Relaxed structures: P-3m1 Ta2C(0001) on Pna21 CdP2(100)

10 cells of Ta2C(0001) on 3 of CdP2(100), with [1-100] along [010]; the film is strained by +0.5% and +0.0% in the plane and −0.1% along its normal. The learned potential PET-MAD placed the film on the substrate, for up to three pairs of terminations. DFT then relaxed up to 6 Å on each side of the interface, with the rest of the substrate held and the rest of the film rigid, and the same atoms of each slab alone.

The interface (30 C, 24 Cd, 48 P and 60 Ta atoms), relaxed in r2SCAN+rVV10:
162
Lattice="0 5.4024 0 -15.5102 0 0 0 0 46.08" pbc="T T F"
P -10.988 2.498 7.116
P -5.818 2.498 7.116
P -0.648 2.498 7.116
Cd -12.715 0.645 7.401
Cd -7.545 0.645 7.401
Cd -2.375 0.645 7.401
P -12.099 3.843 8.408
P -6.929 3.843 8.408
P -1.759 3.843 8.408
P -14.8 1.497 8.56
P -9.63 1.497 8.56
P -4.46 1.497 8.56
P -13.722 3.017 9.667
P -8.552 3.017 9.667
P -3.382 3.017 9.667
Cd -15.496 4.845 10.007
Cd -10.326 4.845 10.007
Cd -5.156 4.845 10.007
Cd -12.922 2.16 11.9
Cd -7.752 2.16 11.9
Cd -2.582 2.16 11.9
P -11.135 0.318 12.235
P -5.965 0.318 12.235
P -0.795 0.318 12.235
P -12.153 4.176 13.359
P -6.983 4.176 13.359
P -1.813 4.176 13.359
P -14.738 1.226 13.483
P -9.568 1.226 13.483
P -4.398 1.226 13.483
P -13.72 5.085 14.607
P -8.55 5.085 14.607
P -3.38 5.085 14.607
Cd -15.507 3.242 14.942
Cd -10.337 3.242 14.942
Cd -5.167 3.242 14.942
Cd -12.922 0.541 16.86
Cd -7.752 0.541 16.86
Cd -2.582 0.541 16.86
P -11.135 2.384 17.195
P -5.965 2.384 17.195
P -0.795 2.384 17.195
P -12.153 3.927 18.319
P -6.983 3.927 18.319
P -1.813 3.927 18.319
P -14.738 1.475 18.443
P -9.568 1.475 18.443
P -4.398 1.475 18.443
P -13.72 3.019 19.567
P -8.55 3.019 19.567
P -3.38 3.019 19.567
Cd -15.507 4.861 19.901
Cd -10.337 4.861 19.901
Cd -5.167 4.861 19.901
Cd -2.481 2.174 21.77
P -6.082 0.494 21.884
Cd -12.896 2.237 21.95
Cd -7.979 2.247 21.874
P -0.883 0.22 22.191
P -11.013 0.37 22.283
P -7.087 4.417 23.018
P -4.407 1.188 23.089
P -14.82 1.163 23.394
P -2.12 4.223 23.377
P -12.06 4.258 23.478
P -9.498 1.24 23.703
Cd -5.6 2.906 24.373
Cd -9.775 3.579 24.447
Cd -0.145 3.238 24.515
P -3.728 5.23 24.701
P -13.479 0.006 24.779
P -7.732 0.24 24.761
Ta -9.667 1.434 26.61
Ta -12.737 1.436 26.714
Ta -6.559 1.408 26.679
Ta -3.411 1.448 26.672
Ta -0.303 1.412 26.735
Ta -11.258 4.144 26.74
Ta -1.87 4.141 26.687
Ta -8.084 4.158 26.738
Ta -4.914 4.158 26.728
Ta -14.255 4.151 26.788
C -8.096 2.299 27.91
C -4.968 2.329 27.938
C -1.847 2.34 27.929
C -11.165 2.351 27.943
C -9.642 5.048 27.914
C -14.287 2.309 27.973
C -6.519 5.043 27.951
C -0.323 5.035 27.97
C -12.734 5.067 28.012
C -3.4 5.059 27.962
Ta -14.284 0.54 29.23
Ta -8.086 0.542 29.191
Ta -4.975 0.547 29.182
Ta -1.87 0.544 29.184
Ta -11.161 0.553 29.173
Ta -12.723 3.236 29.21
Ta -9.625 3.239 29.163
Ta -6.523 3.238 29.166
Ta -3.412 3.239 29.188
Ta -0.329 3.237 29.188
Ta -12.729 1.445 31.63
Ta -9.627 1.445 31.63
Ta -6.524 1.445 31.63
Ta -3.422 1.445 31.63
Ta -0.32 1.445 31.63
Ta -14.28 4.146 31.63
Ta -11.178 4.146 31.63
Ta -8.075 4.146 31.63
Ta -4.973 4.146 31.63
Ta -1.871 4.146 31.63
C -14.28 2.345 32.881
C -11.178 2.345 32.881
C -8.075 2.345 32.881
C -4.973 2.345 32.881
C -1.871 2.345 32.881
C -12.729 5.046 32.881
C -9.626 5.046 32.881
C -6.524 5.046 32.881
C -3.422 5.046 32.881
C -0.32 5.046 32.881
Ta -14.28 0.544 34.131
Ta -11.177 0.544 34.131
Ta -8.075 0.544 34.131
Ta -4.973 0.544 34.131
Ta -1.871 0.544 34.131
Ta -12.728 3.246 34.131
Ta -9.626 3.246 34.131
Ta -6.524 3.246 34.131
Ta -3.422 3.246 34.131
Ta -0.32 3.246 34.131
Ta -12.723 1.452 36.546
Ta -9.621 1.452 36.546
Ta -6.519 1.452 36.546
Ta -3.417 1.452 36.546
Ta -0.315 1.452 36.546
Ta -14.274 4.154 36.546
Ta -11.172 4.154 36.546
Ta -8.07 4.154 36.546
Ta -4.968 4.154 36.546
Ta -1.866 4.154 36.546
C -14.275 2.353 37.786
C -11.173 2.353 37.786
C -8.071 2.353 37.786
C -4.969 2.353 37.786
C -1.867 2.353 37.786
C -12.724 5.054 37.786
C -9.622 5.054 37.786
C -6.52 5.054 37.786
C -3.418 5.054 37.786
C -0.316 5.054 37.786
Ta -14.278 0.552 39.048
Ta -11.176 0.552 39.048
Ta -8.074 0.552 39.048
Ta -4.972 0.552 39.048
Ta -1.87 0.552 39.048
Ta -12.727 3.253 39.048
Ta -9.625 3.253 39.048
Ta -6.523 3.253 39.048
Ta -3.421 3.253 39.048
Ta -0.319 3.253 39.048

The strained slab of P-3m1 Ta2C(0001) alone (30 C and 60 Ta atoms), relaxed in r2SCAN+rVV10:
90
Lattice="0 5.4024 0 -15.5102 0 0 0 0 25.6" pbc="T T F"
Ta -12.703 1.438 6.638
Ta -9.601 1.438 6.638
Ta -6.499 1.438 6.638
Ta -3.397 1.438 6.638
Ta -0.295 1.438 6.638
Ta -14.254 4.14 6.638
Ta -11.152 4.14 6.638
Ta -8.05 4.14 6.638
Ta -4.948 4.14 6.638
Ta -1.846 4.14 6.638
C -14.254 2.341 7.856
C -11.152 2.341 7.856
C -8.05 2.341 7.856
C -4.948 2.341 7.856
C -1.846 2.341 7.856
C -12.703 5.042 7.856
C -9.601 5.042 7.856
C -6.499 5.042 7.856
C -3.397 5.042 7.856
C -0.295 5.042 7.856
Ta -14.254 0.545 9.098
Ta -11.152 0.545 9.098
Ta -8.05 0.545 9.098
Ta -4.948 0.545 9.098
Ta -1.846 0.545 9.098
Ta -12.703 3.246 9.097
Ta -9.601 3.246 9.097
Ta -6.499 3.246 9.097
Ta -3.397 3.246 9.097
Ta -0.295 3.246 9.097
Ta -12.703 1.443 11.55
Ta -9.601 1.443 11.55
Ta -6.499 1.443 11.55
Ta -3.397 1.443 11.55
Ta -0.295 1.443 11.55
Ta -14.254 4.144 11.55
Ta -11.152 4.144 11.55
Ta -8.05 4.144 11.55
Ta -4.948 4.144 11.55
Ta -1.846 4.144 11.55
C -14.254 2.343 12.8
C -11.152 2.343 12.8
C -8.05 2.343 12.8
C -4.948 2.343 12.8
C -1.846 2.343 12.8
C -12.703 5.044 12.8
C -9.601 5.044 12.8
C -6.499 5.044 12.8
C -3.397 5.044 12.8
C -0.295 5.044 12.8
Ta -14.254 0.542 14.051
Ta -11.152 0.542 14.051
Ta -8.05 0.542 14.051
Ta -4.948 0.542 14.051
Ta -1.846 0.542 14.051
Ta -12.703 3.244 14.051
Ta -9.601 3.244 14.051
Ta -6.499 3.244 14.051
Ta -3.397 3.244 14.051
Ta -0.295 3.244 14.051
Ta -12.698 1.45 16.465
Ta -9.596 1.45 16.465
Ta -6.494 1.45 16.465
Ta -3.392 1.45 16.465
Ta -0.29 1.45 16.465
Ta -14.249 4.152 16.465
Ta -11.147 4.152 16.465
Ta -8.045 4.152 16.465
Ta -4.943 4.152 16.465
Ta -1.841 4.152 16.465
C -14.249 2.351 17.705
C -11.147 2.351 17.705
C -8.045 2.351 17.705
C -4.943 2.351 17.705
C -1.841 2.351 17.705
C -12.698 5.053 17.705
C -9.596 5.053 17.705
C -6.494 5.053 17.705
C -3.392 5.053 17.705
C -0.29 5.053 17.705
Ta -14.253 0.55 18.967
Ta -11.151 0.55 18.967
Ta -8.049 0.55 18.967
Ta -4.947 0.55 18.967
Ta -1.845 0.55 18.967
Ta -12.702 3.251 18.967
Ta -9.6 3.251 18.967
Ta -6.498 3.251 18.967
Ta -3.396 3.251 18.967
Ta -0.294 3.251 18.967
